Relaxed structures: In0.8125Ga0.1875As/In0.25Al0.375Ga0.375As on InP(001)

Each layer is strained to the substrate's lattice, and an alloy is one quasirandom cell.

A superlattice of the two layers (Al11As48Ga12In25), relaxed in r2SCAN:
96
Lattice="8.3226 0 0 0 8.3226 0 0 0 35.3286" pbc="T T T"
Ga 4.208 4.213 0.804
In 8.285 4.21 0.766
In 4.201 8.282 0.779
In 8.272 8.273 0.814
As 2.174 4.173 2.179
As 2.093 0.001 2.3
As 6.157 4.28 2.32
As 6.213 8.2 2.443
In 2.123 2.126 3.808
In 6.208 2.115 3.823
In 2.112 6.208 3.821
Ga 6.199 6.2 3.869
As 0.009 2.087 5.331
As 8.232 6.226 5.259
As 4.16 2.179 5.446
As 4.239 6.146 5.377
Ga 4.176 4.176 6.873
In 8.312 4.175 6.875
In 4.173 8.308 6.882
In 8.308 8.301 6.875
As 2.182 4.175 8.326
As 6.143 4.162 8.346
As 2.087 8.318 8.447
As 6.233 0.002 8.468
In 2.123 2.125 9.98
In 6.205 2.124 9.984
In 2.122 6.206 9.976
In 6.202 6.203 9.979
As 8.317 2.101 11.514
As 0.001 6.219 11.493
As 4.174 2.178 11.634
As 4.161 6.151 11.613
Ga 4.174 4.178 13.077
In 8.305 4.173 13.102
In 4.174 8.314 13.096
In 8.299 8.309 13.06
As 2.194 4.16 14.52
As 2.067 0.007 14.621
As 6.125 4.241 14.591
As 6.245 8.233 14.693
In 2.126 2.113 16.148
In 6.198 2.105 16.137
In 2.119 6.215 16.134
Ga 6.196 6.209 16.09
As 8.202 6.127 17.517
As 8.319 2.185 17.659
As 4.28 6.251 17.654
As 4.166 2.062 17.797
Al 4.201 4.197 19.044
Al 8.277 4.201 19.03
In 8.276 8.274 19.044
Al 4.206 8.278 19.102
As 2.075 4.285 20.316
As 6.243 4.167 20.46
As 2.164 8.197 20.473
As 6.155 8.317 20.618
In 2.089 2.132 21.833
Al 6.23 2.135 21.896
Ga 2.091 6.181 21.883
Al 6.231 6.188 21.901
As 0.003 6.143 23.248
As 4.243 2.183 23.327
As 8.239 2.175 23.308
As 4.157 6.131 23.266
Ga 8.313 4.172 24.749
Ga 4.17 4.172 24.754
In 4.17 8.304 24.757
In 8.312 8.305 24.756
As 2.09 4.16 26.13
As 6.231 4.168 26.148
As 2.079 0.001 26.317
As 6.243 8.317 26.34
Ga 2.093 2.13 27.59
Al 6.229 2.127 27.591
Ga 2.094 6.194 27.586
Ga 6.229 6.192 27.584
As 8.321 2.192 28.927
As 8.313 6.136 28.914
As 4.162 2.102 28.994
As 4.172 6.22 28.978
Al 4.173 8.312 30.34
Al 4.173 4.171 30.369
Al 8.31 4.173 30.375
In 8.304 8.316 30.381
As 2.083 4.238 31.694
As 6.239 4.158 31.761
As 2.199 8.242 31.79
As 6.113 0.009 31.86
In 2.119 2.11 33.242
Al 6.207 2.114 33.19
Ga 2.123 6.208 33.17
Al 6.215 6.216 33.161
As 0 6.255 34.461
As 8.198 2.066 34.604
As 4.176 6.135 34.581
As 4.292 2.196 34.723
